Relaxed structures: K4SrSe2F2

A uniaxial stress strained K4SrSe2F2 along [001]. Positive strain is tensile. Indices refer to the conventional cell of the ordered crystal (P4/mmm). The atoms and the rest of the lattice relaxed, so that the only stress is the imposed one.

K4SrSe2F2 (P4/mmm), relaxed in PBE+D3(BJ) (VASP):
{"group": "P4/mmm", "cell": {"a": 4.703, "c": 14.625}, "sites": [["F", "2g", 0, 0, 0.2032], ["K", "4i", 0, 0.5, 0.1422], ["Se", "1b", 0, 0, 0.5], ["Se", "1c", 0.5, 0.5, 0], ["Sr", "1d", 0.5, 0.5, 0.5]]}

K4SrSe2F2 (P4/mmm), -1.2% uniaxial strain along [001], relaxed in PBE+D3(BJ) (VASP):
{"group": "P4/mmm", "cell": {"a": 4.703, "c": 14.45}, "sites": [["F", "2g", 0, 0, 0.2053], ["K", "4i", 0, 0.5, 0.1438], ["Se", "1b", 0, 0, 0.5], ["Se", "1c", 0.5, 0.5, 0], ["Sr", "1d", 0.5, 0.5, 0.5]]}

K4SrSe2F2 (P4/mmm), +1.2% uniaxial strain along [001], relaxed in PBE+D3(BJ) (VASP):
{"group": "P4/mmm", "cell": {"a": 4.703, "c": 14.802}, "sites": [["F", "2g", 0, 0, 0.2013], ["K", "4i", 0, 0.5, 0.1407], ["Se", "1b", 0, 0, 0.5], ["Se", "1c", 0.5, 0.5, 0], ["Sr", "1d", 0.5, 0.5, 0.5]]}

K4SrSe2F2 (P4/mmm), +2.4% uniaxial strain along [001], relaxed in PBE+D3(BJ) (VASP):
{"group": "P4/mmm", "cell": {"a": 4.703, "c": 14.977}, "sites": [["F", "2g", 0, 0, 0.1992], ["K", "4i", 0, 0.5, 0.1391], ["Se", "1b", 0, 0, 0.5], ["Se", "1c", 0.5, 0.5, 0], ["Sr", "1d", 0.5, 0.5, 0.5]]}

K4SrSe2F2 (P4/mmm), +2.4% uniaxial strain along [001], other dimensions held, relaxed in PBE+D3(BJ) (VASP):
{"group": "P4/mmm", "cell": {"a": 4.703, "c": 14.977}, "sites": [["F", "2g", 0, 0, 0.1991], ["K", "4i", 0, 0.5, 0.1391], ["Se", "1b", 0, 0, 0.5], ["Se", "1c", 0.5, 0.5, 0], ["Sr", "1d", 0.5, 0.5, 0.5]]}
